Relaxed structures from a DFT study of these cases, among others:
- an antiparallel bilayer of MgCl2 on H-MoTe2 in AbA BaC stacking; sites lettered from the bottom, anions in capitals, strained to a common lattice
- an antiparallel bilayer of MgCl2 on H-MoTe2 in AbA CbA stacking; sites lettered from the bottom, anions in capitals, strained to a common lattice
- an antiparallel bilayer of MgCl2 on H-MoTe2 midway between AbA BaC and AbA CbA stacking; sites lettered from the bottom, anions in capitals, strained to a common lattice
- an antiparallel bilayer of MgCl2 on H-MoTe2 in AbA AcB stacking; sites lettered from the bottom, anions in capitals, strained to a common lattice
- an antiparallel bilayer of MgCl2 on H-MoTe2 sliding from AbA BaC to AbA CbA stacking; sites lettered from the bottom, anions in capitals, strained to a common lattice
- an antiparallel bilayer of MgCl2 on H-MoTe2 with its upper layer shifted 1/6 of the cell's long diagonal from AbA AcB stacking; sites lettered from the bottom, anions in capitals, strained to a common lattice
- an antiparallel bilayer of MgCl2 on H-MoTe2 with its upper layer shifted 5/12 of the cell's long diagonal from AbA AcB stacking; sites lettered from the bottom, anions in capitals, strained to a common lattice
- an antiparallel bilayer of MgCl2 on H-MoTe2 with its upper layer shifted 7/12 of the cell's long diagonal from AbA AcB stacking; sites lettered from the bottom, anions in capitals, strained to a common lattice

They can include metastable forms, forms that only their symmetry keeps from distorting, and reference structures, such as a clean host or a free molecule. Many lattices were held, and may come from another functional.

A free-standing sheet (2 Cl and 1 Mg atoms), relaxed in r2SCAN+rVV10 with the lattice free:
3
Lattice="3.1286 -1.8063 0 3.1286 1.8063 0 0 0 17" pbc="T T F"
Cl 0 0 7.131
Mg 2.086 0 8.5
Cl 4.172 0 9.869

A free-standing sheet (2 Cl and 1 Mg atoms), relaxed in r2SCAN+rVV10:
3
Lattice="3.1067 -1.8063 0 3.1067 1.8063 0 0 0 17" pbc="T T F"
Cl 6.213 0 7.126
Mg 2.071 0 8.5
Cl 4.143 0 9.874

A free-standing sheet (2 Cl and 1 Mg atoms), relaxed in r2SCAN+rVV10:
3
Lattice="3.1505 -1.8063 0 3.1505 1.8063 0 0 0 17" pbc="T T F"
Cl 0.001 0 7.135
Mg 2.1 0 8.5
Cl 4.2 0 9.865

A free-standing sheet (2 Cl and 1 Mg atoms), relaxed in r2SCAN+rVV10:
3
Lattice="3.0844 -1.7808 0 3.0844 1.7808 0 0 0 17" pbc="T T F"
Cl 0 0 7.112
Mg 2.056 0 8.5
Cl 4.113 0 9.888

A free-standing sheet (2 Cl, 1 Mg, 1 Mo and 2 Te atoms), relaxed in r2SCAN+rVV10:
6
Lattice="3.0844 -1.7808 0 3.0844 1.7808 0 0 0 24" pbc="T T F"
Te 0 0 6.825
Mo 2.056 0 8.614
Te 0 0 10.403
Cl 0 0 14.399
Mg 4.113 0 15.787
Cl 2.056 0 17.175

A free-standing sheet (2 Cl, 1 Mg, 1 Mo and 2 Te atoms), relaxed in r2SCAN+rVV10 with the layers' lateral shift held:
6
Lattice="3.0844 -1.7808 0 3.0844 1.7808 0 0 0 24" pbc="T T F"
Te 0.002 0 6.938
Mo 2.057 0 8.727
Te 6.166 0 10.516
Cl 1.034 0 14.287
Mg 5.139 0 15.674
Cl 3.081 0 17.061

A free-standing sheet (2 Cl, 1 Mg, 1 Mo and 2 Te atoms), relaxed in r2SCAN+rVV10:
6
Lattice="3.0844 -1.7808 0 3.0844 1.7808 0 0 0 24" pbc="T T F"
Te 0 0 7.094
Mo 2.056 0 8.882
Te 0 0 10.672
Cl 2.056 0 14.132
Mg 0 0 15.518
Cl 4.113 0 16.906

A free-standing sheet (2 Cl, 1 Mg, 1 Mo and 2 Te atoms), relaxed in r2SCAN+rVV10 with the layers' lateral shift held:
6
Lattice="3.0844 -1.7808 0 3.0844 1.7808 0 0 0 24" pbc="T T F"
Te 6.168 0 7.067
Mo 2.056 0 8.856
Te 0.001 0 10.645
Cl 2.568 0 14.159
Mg 0.515 0 15.545
Cl 4.628 0 16.932

A free-standing sheet (2 Cl, 1 Mg, 1 Mo and 2 Te atoms), relaxed in r2SCAN+rVV10 with the layers' lateral shift held:
6
Lattice="3.0844 -1.7808 0 3.0844 1.7808 0 0 0 24" pbc="T T F"
Te 0 0 7.035
Mo 2.056 0 8.824
Te 0 0 10.613
Cl 3.085 0 14.19
Mg 1.028 0 15.577
Cl 5.141 0 16.965

A free-standing sheet (2 Cl, 1 Mg, 1 Mo and 2 Te atoms), relaxed in r2SCAN+rVV10 with the layers' lateral shift held:
6
Lattice="3.0844 -1.7808 0 3.0844 1.7808 0 0 0 24" pbc="T T F"
Te 0.001 0 7.048
Mo 2.057 0 8.837
Te 6.168 0 10.626
Cl 3.601 0 14.177
Mg 1.541 0 15.564
Cl 5.653 0 16.952

A free-standing sheet (2 Cl, 1 Mg, 1 Mo and 2 Te atoms), relaxed in r2SCAN+rVV10:
6
Lattice="3.0844 -1.7808 0 3.0844 1.7808 0 0 0 24" pbc="T T F"
Te 0 0 7.075
Mo 2.056 0 8.864
Te 0 0 10.652
Cl 4.113 0 14.15
Mg 2.056 0 15.537
Cl 0 0 16.925

A free-standing sheet (2 Cl, 1 Mg, 1 Mo and 2 Te atoms), relaxed in r2SCAN+rVV10 with the layers' lateral shift held:
6
Lattice="3.0844 -1.7808 0 3.0844 1.7808 0 0 0 24" pbc="T T F"
Te 6.167 0 6.934
Mo 2.056 0 8.722
Te 0.002 0 10.511
Cl 5.135 0 14.291
Mg 3.086 0 15.679
Cl 1.032 0 17.066

A free-standing sheet (2 Cl and 1 Mg atoms), relaxed in rev-vdW-DF2 with the lattice free:
3
Lattice="3.1462 -1.8165 0 3.1462 1.8165 0 0 0 17" pbc="T T F"
Cl 0 0 7.124
Mg 2.097 0 8.5
Cl 4.195 0 9.876

A free-standing sheet (2 Cl and 1 Mg atoms), relaxed in rev-vdW-DF2:
3
Lattice="3.1242 -1.8165 0 3.1242 1.8165 0 0 0 17" pbc="T T F"
Cl 6.248 0 7.119
Mg 2.083 0 8.5
Cl 4.166 0 9.881

A free-standing sheet (2 Cl and 1 Mg atoms), relaxed in rev-vdW-DF2:
3
Lattice="3.1682 -1.8165 0 3.1682 1.8165 0 0 0 17" pbc="T T F"
Cl 0.001 0 7.129
Mg 2.112 0 8.5
Cl 4.224 0 9.871

A free-standing sheet (2 Cl and 1 Mg atoms), relaxed in rev-vdW-DF2:
3
Lattice="3.0813 -1.779 0 3.0813 1.779 0 0 0 17" pbc="T T F"
Cl 0 0 7.097
Mg 2.054 0 8.5
Cl 4.108 0 9.903

A free-standing sheet (2 Cl, 1 Mg, 1 Mo and 2 Te atoms), relaxed in rev-vdW-DF2:
6
Lattice="3.0813 -1.779 0 3.0813 1.779 0 0 0 24" pbc="T T F"
Te 0 0 6.833
Mo 2.054 0 8.635
Te 0 0 10.439
Cl 0 0 14.36
Mg 4.108 0 15.764
Cl 2.054 0 17.167

A free-standing sheet (2 Cl, 1 Mg, 1 Mo and 2 Te atoms), relaxed in rev-vdW-DF2 with the layers' lateral shift held:
6
Lattice="3.0813 -1.779 0 3.0813 1.779 0 0 0 24" pbc="T T F"
Te 0.002 0 6.937
Mo 2.054 0 8.74
Te 6.16 0 10.543
Cl 1.033 0 14.256
Mg 5.134 0 15.66
Cl 3.077 0 17.063

A free-standing sheet (2 Cl, 1 Mg, 1 Mo and 2 Te atoms), relaxed in rev-vdW-DF2:
6
Lattice="3.0813 -1.779 0 3.0813 1.779 0 0 0 24" pbc="T T F"
Te 0 0 7.086
Mo 2.054 0 8.888
Te 0 0 10.692
Cl 2.054 0 14.108
Mg 0 0 15.511
Cl 4.108 0 16.914

A free-standing sheet (2 Cl, 1 Mg, 1 Mo and 2 Te atoms), relaxed in rev-vdW-DF2 with the layers' lateral shift held:
6
Lattice="3.0813 -1.779 0 3.0813 1.779 0 0 0 24" pbc="T T F"
Te 6.161 0 7.06
Mo 2.054 0 8.863
Te 0.001 0 10.666
Cl 2.565 0 14.134
Mg 0.514 0 15.537
Cl 4.624 0 16.94

A free-standing sheet (2 Cl, 1 Mg, 1 Mo and 2 Te atoms), relaxed in rev-vdW-DF2 with the layers' lateral shift held:
6
Lattice="3.0813 -1.779 0 3.0813 1.779 0 0 0 24" pbc="T T F"
Te 0 0 7.035
Mo 2.054 0 8.838
Te 0 0 10.642
Cl 3.082 0 14.158
Mg 1.027 0 15.562
Cl 5.135 0 16.965

A free-standing sheet (2 Cl, 1 Mg, 1 Mo and 2 Te atoms), relaxed in rev-vdW-DF2 with the layers' lateral shift held:
6
Lattice="3.0813 -1.779 0 3.0813 1.779 0 0 0 24" pbc="T T F"
Te 0.001 0 7.049
Mo 2.055 0 8.852
Te 6.161 0 10.655
Cl 3.597 0 14.144
Mg 1.54 0 15.548
Cl 5.647 0 16.951

A free-standing sheet (2 Cl, 1 Mg, 1 Mo and 2 Te atoms), relaxed in rev-vdW-DF2:
6
Lattice="3.0813 -1.779 0 3.0813 1.779 0 0 0 24" pbc="T T F"
Te 0 0 7.07
Mo 2.054 0 8.873
Te 0 0 10.676
Cl 4.108 0 14.123
Mg 2.054 0 15.527
Cl 0 0 16.93

A free-standing sheet (2 Cl, 1 Mg, 1 Mo and 2 Te atoms), relaxed in rev-vdW-DF2 with the layers' lateral shift held:
6
Lattice="3.0813 -1.779 0 3.0813 1.779 0 0 0 24" pbc="T T F"
Te 6.161 0 6.932
Mo 2.054 0 8.735
Te 0.002 0 10.539
Cl 5.13 0 14.261
Mg 3.083 0 15.665
Cl 1.031 0 17.068

A free-standing sheet (2 Cl and 1 Mg atoms), relaxed in optB86b-vdW with the lattice free:
3
Lattice="3.1406 -1.8132 0 3.1406 1.8132 0 0 0 17" pbc="T T F"
Cl 0 0 7.122
Mg 2.094 0 8.5
Cl 4.188 0 9.878

A free-standing sheet (2 Cl and 1 Mg atoms), relaxed in optB86b-vdW:
3
Lattice="3.1187 -1.8132 0 3.1187 1.8132 0 0 0 17" pbc="T T F"
Cl 6.236 0 7.117
Mg 2.079 0 8.5
Cl 4.159 0 9.883

A free-standing sheet (2 Cl and 1 Mg atoms), relaxed in optB86b-vdW:
3
Lattice="3.1626 -1.8132 0 3.1626 1.8132 0 0 0 17" pbc="T T F"
Cl 0.001 0 7.126
Mg 2.108 0 8.5
Cl 4.216 0 9.874

A free-standing sheet (2 Cl and 1 Mg atoms), relaxed in optB86b-vdW:
3
Lattice="3.077 -1.7765 0 3.077 1.7765 0 0 0 17" pbc="T T F"
Cl 0 0 7.095
Mg 2.051 0 8.5
Cl 4.103 0 9.905

A free-standing sheet (2 Cl, 1 Mg, 1 Mo and 2 Te atoms), relaxed in optB86b-vdW:
6
Lattice="3.077 -1.7765 0 3.077 1.7765 0 0 0 24" pbc="T T F"
Te 0 0 6.834
Mo 2.051 0 8.637
Te 0 0 10.442
Cl 0 0 14.355
Mg 4.103 0 15.762
Cl 2.051 0 17.167

A free-standing sheet (2 Cl, 1 Mg, 1 Mo and 2 Te atoms), relaxed in optB86b-vdW with the layers' lateral shift held:
6
Lattice="3.077 -1.7765 0 3.077 1.7765 0 0 0 24" pbc="T T F"
Te 0.002 0 6.937
Mo 2.052 0 8.74
Te 6.151 0 10.545
Cl 1.032 0 14.253
Mg 5.127 0 15.659
Cl 3.073 0 17.064

A free-standing sheet (2 Cl, 1 Mg, 1 Mo and 2 Te atoms), relaxed in optB86b-vdW:
6
Lattice="3.077 -1.7765 0 3.077 1.7765 0 0 0 24" pbc="T T F"
Te 0 0 7.083
Mo 2.051 0 8.886
Te 0 0 10.691
Cl 2.051 0 14.107
Mg 0 0 15.512
Cl 4.103 0 16.917

A free-standing sheet (2 Cl, 1 Mg, 1 Mo and 2 Te atoms), relaxed in optB86b-vdW with the layers' lateral shift held:
6
Lattice="3.077 -1.7765 0 3.077 1.7765 0 0 0 24" pbc="T T F"
Te 6.153 0 7.057
Mo 2.051 0 8.86
Te 0.001 0 10.665
Cl 2.562 0 14.133
Mg 0.513 0 15.538
Cl 4.617 0 16.943

A free-standing sheet (2 Cl, 1 Mg, 1 Mo and 2 Te atoms), relaxed in optB86b-vdW with the layers' lateral shift held:
6
Lattice="3.077 -1.7765 0 3.077 1.7765 0 0 0 24" pbc="T T F"
Te 0 0 7.033
Mo 2.052 0 8.836
Te 0 0 10.641
Cl 3.077 0 14.157
Mg 1.026 0 15.563
Cl 5.128 0 16.967

A free-standing sheet (2 Cl, 1 Mg, 1 Mo and 2 Te atoms), relaxed in optB86b-vdW with the layers' lateral shift held:
6
Lattice="3.077 -1.7765 0 3.077 1.7765 0 0 0 24" pbc="T T F"
Te 0.001 0 7.046
Mo 2.052 0 8.85
Te 6.153 0 10.654
Cl 3.592 0 14.143
Mg 1.538 0 15.549
Cl 5.639 0 16.954

A free-standing sheet (2 Cl, 1 Mg, 1 Mo and 2 Te atoms), relaxed in optB86b-vdW:
6
Lattice="3.077 -1.7765 0 3.077 1.7765 0 0 0 24" pbc="T T F"
Te 0 0 7.066
Mo 2.051 0 8.87
Te 0 0 10.674
Cl 4.103 0 14.123
Mg 2.051 0 15.529
Cl 0 0 16.934

A free-standing sheet (2 Cl, 1 Mg, 1 Mo and 2 Te atoms), relaxed in optB86b-vdW with the layers' lateral shift held:
6
Lattice="3.077 -1.7765 0 3.077 1.7765 0 0 0 24" pbc="T T F"
Te 6.152 0 6.932
Mo 2.051 0 8.736
Te 0.003 0 10.54
Cl 5.123 0 14.257
Mg 3.079 0 15.663
Cl 1.03 0 17.068

A free-standing sheet (2 Cl and 1 Mg atoms), relaxed in LDA with the lattice free:
3
Lattice="3.0835 -1.7802 0 3.0835 1.7802 0 0 0 17" pbc="T T F"
Cl 0 0 7.135
Mg 2.056 0 8.5
Cl 4.111 0 9.865

A free-standing sheet (2 Cl and 1 Mg atoms), relaxed in LDA:
3
Lattice="3.0619 -1.7802 0 3.0619 1.7802 0 0 0 17" pbc="T T F"
Cl 6.123 0 7.13
Mg 2.041 0 8.5
Cl 4.084 0 9.87

A free-standing sheet (2 Cl and 1 Mg atoms), relaxed in LDA:
3
Lattice="3.105 -1.7802 0 3.105 1.7802 0 0 0 17" pbc="T T F"
Cl 0.001 0 7.14
Mg 2.07 0 8.5
Cl 4.139 0 9.86

A free-standing sheet (2 Cl and 1 Mg atoms), relaxed in LDA:
3
Lattice="3.0265 -1.7474 0 3.0265 1.7474 0 0 0 17" pbc="T T F"
Cl 0 0 7.11
Mg 2.018 0 8.5
Cl 4.035 0 9.89

A free-standing sheet (2 Cl, 1 Mg, 1 Mo and 2 Te atoms), relaxed in LDA:
6
Lattice="3.0265 -1.7474 0 3.0265 1.7474 0 0 0 24" pbc="T T F"
Te 0 0 6.871
Mo 2.018 0 8.66
Te 0 0 10.45
Cl 0 0 14.346
Mg 4.035 0 15.739
Cl 2.018 0 17.13

A free-standing sheet (2 Cl, 1 Mg, 1 Mo and 2 Te atoms), relaxed in LDA with the layers' lateral shift held:
6
Lattice="3.0265 -1.7474 0 3.0265 1.7474 0 0 0 24" pbc="T T F"
Te 0.002 0 6.986
Mo 2.018 0 8.775
Te 6.051 0 10.565
Cl 1.012 0 14.231
Mg 5.043 0 15.624
Cl 3.024 0 17.015

A free-standing sheet (2 Cl, 1 Mg, 1 Mo and 2 Te atoms), relaxed in LDA:
6
Lattice="3.0265 -1.7474 0 3.0265 1.7474 0 0 0 24" pbc="T T F"
Te 0 0 7.164
Mo 2.018 0 8.952
Te 0 0 10.742
Cl 2.018 0 14.054
Mg 0 0 15.446
Cl 4.035 0 16.837

A free-standing sheet (2 Cl, 1 Mg, 1 Mo and 2 Te atoms), relaxed in LDA with the layers' lateral shift held:
6
Lattice="3.0265 -1.7474 0 3.0265 1.7474 0 0 0 24" pbc="T T F"
Te 6.052 0 7.131
Mo 2.018 0 8.92
Te 0.001 0 10.71
Cl 2.52 0 14.087
Mg 0.505 0 15.479
Cl 4.541 0 16.87

A free-standing sheet (2 Cl, 1 Mg, 1 Mo and 2 Te atoms), relaxed in LDA with the layers' lateral shift held:
6
Lattice="3.0265 -1.7474 0 3.0265 1.7474 0 0 0 24" pbc="T T F"
Te 0 0 7.098
Mo 2.018 0 8.887
Te 0 0 10.677
Cl 3.026 0 14.119
Mg 1.009 0 15.512
Cl 5.044 0 16.903

A free-standing sheet (2 Cl, 1 Mg, 1 Mo and 2 Te atoms), relaxed in LDA with the layers' lateral shift held:
6
Lattice="3.0265 -1.7474 0 3.0265 1.7474 0 0 0 24" pbc="T T F"
Te 0.001 0 7.11
Mo 2.018 0 8.899
Te 6.052 0 10.689
Cl 3.533 0 14.107
Mg 1.513 0 15.5
Cl 5.547 0 16.891

A free-standing sheet (2 Cl, 1 Mg, 1 Mo and 2 Te atoms), relaxed in LDA:
6
Lattice="3.0265 -1.7474 0 3.0265 1.7474 0 0 0 24" pbc="T T F"
Te 0 0 7.134
Mo 2.018 0 8.923
Te 0 0 10.712
Cl 4.035 0 14.084
Mg 2.018 0 15.476
Cl 0 0 16.867

A free-standing sheet (2 Cl, 1 Mg, 1 Mo and 2 Te atoms), relaxed in LDA with the layers' lateral shift held:
6
Lattice="3.0265 -1.7474 0 3.0265 1.7474 0 0 0 24" pbc="T T F"
Te 6.051 0 6.977
Mo 2.018 0 8.766
Te 0.002 0 10.556
Cl 5.041 0 14.24
Mg 3.027 0 15.633
Cl 1.011 0 17.023

A free-standing sheet (2 Cl, 1 Mg, 1 Mo and 2 Te atoms), relaxed in r2SCAN+rVV10 with the layers' lateral shift held:
6
Lattice="3.0844 -1.7808 0 3.0844 1.7808 0 0 0 24" pbc="T T F"
Te 3.084 1.778 6.999
Mo 2.056 0 8.787
Te 3.084 -1.778 10.577
Cl 3.085 0.441 14.227
Mg 1.028 0.446 15.614
Cl 5.141 0.448 17.001
